Relaxed surfaces of Ni3GeTe2 (P63/mmc)

Miller indices refer to the conventional cell with roughly a = 3.9 Å, c = 15.8 Å. A slab's termination, or an adsorbate's site, needn't be the most stable one. Unless it was free, the lattice is the bulk crystal's, which may come from another functional.

A (0001) slab (2 Ge, 6 Ni and 4 Te atoms), relaxed in RPBE:
12
Lattice="3.8989 0 0 -1.9494 3.3765 0 0 0 27.562" pbc="T T F"
Te 1.949 1.126 5.666
Ni 0 0 6.946
Ni 1.949 1.126 8.337
Ge 0 2.251 8.337
Ni 0 0 9.728
Te 1.949 1.126 11.008
Te 0 2.251 16.554
Ni 0 0 17.834
Ge 1.949 1.126 19.225
Ni 0 2.251 19.225
Ni 0 0 20.616
Te 0 2.251 21.896

A (0001) slab with CO added as an adsorbate (1 C, 6 Ge, 18 Ni, 1 O and 12 Te atoms), relaxed in RPBE with the first 24 atoms held:
38
Lattice="0 6.7531 0 -5.8483 3.3765 0 0 0 27.562" pbc="T T F"
Te -1.949 1.126 4.416
Te -3.899 4.502 4.416
Te 0 4.502 4.416
Ni 0 0 5.696
Ni -1.949 3.377 5.696
Ni -3.899 6.753 5.696
Ni -1.949 1.126 7.087
Ge -3.899 2.251 7.087
Ge 0 2.251 7.087
Ni -3.899 4.502 7.087
Ni 0 4.502 7.087
Ge -1.949 5.628 7.087
Ni 0 0 8.478
Ni -1.949 3.377 8.478
Ni -3.899 6.753 8.478
Te -1.949 1.126 9.758
Te -3.899 4.502 9.758
Te 0 4.502 9.758
Te -3.899 2.251 15.304
Te 0 2.251 15.304
Te -1.949 5.628 15.304
Ni 0 0 16.584
Ni -1.949 3.377 16.584
Ni -3.899 6.753 16.584
Ge -1.949 1.125 17.968
Ni -3.899 2.251 17.973
Ni 0 2.251 17.973
Ge -3.899 4.502 17.968
Ge 0 4.502 17.97
Ni -1.95 5.627 17.973
Ni 0 0 19.361
Ni -1.95 3.376 19.362
Ni -3.899 6.753 19.362
Te -3.899 2.251 20.637
Te 0 2.25 20.637
Te -1.95 5.627 20.637
O -0.013 4.438 25.038
C -5.608 6.768 25.412

A (0001) slab with CO added as an adsorbate (1 C, 6 Ge, 18 Ni, 1 O and 12 Te atoms), relaxed in RPBE with the first 24 atoms held:
38
Lattice="0 6.7531 0 -5.8483 3.3765 0 0 0 27.562" pbc="T T F"
Te -1.949 1.126 4.416
Te -3.899 4.502 4.416
Te 0 4.502 4.416
Ni 0 0 5.696
Ni -1.949 3.377 5.696
Ni -3.899 6.753 5.696
Ni -1.949 1.126 7.087
Ge -3.899 2.251 7.087
Ge 0 2.251 7.087
Ni -3.899 4.502 7.087
Ni 0 4.502 7.087
Ge -1.949 5.628 7.087
Ni 0 0 8.478
Ni -1.949 3.377 8.478
Ni -3.899 6.753 8.478
Te -1.949 1.126 9.758
Te -3.899 4.502 9.758
Te 0 4.502 9.758
Te -3.899 2.251 15.304
Te 0 2.251 15.304
Te -1.949 5.628 15.304
Ni 0 0 16.584
Ni -1.949 3.377 16.584
Ni -3.899 6.753 16.584
Ge -1.939 1.119 17.911
Ge -3.91 4.496 17.911
Ge 0 4.514 17.912
Ni 0 2.248 17.962
Ni -3.901 2.252 17.962
Ni -1.947 5.629 17.963
Ni -1.949 3.376 19.302
Ni -3.899 6.753 19.302
Te -3.866 2.232 20.577
Te 0 2.289 20.577
Te -1.983 5.608 20.577
Ni 0 0 21.598
C -0.003 6.749 23.389
O -0.006 6.744 24.547
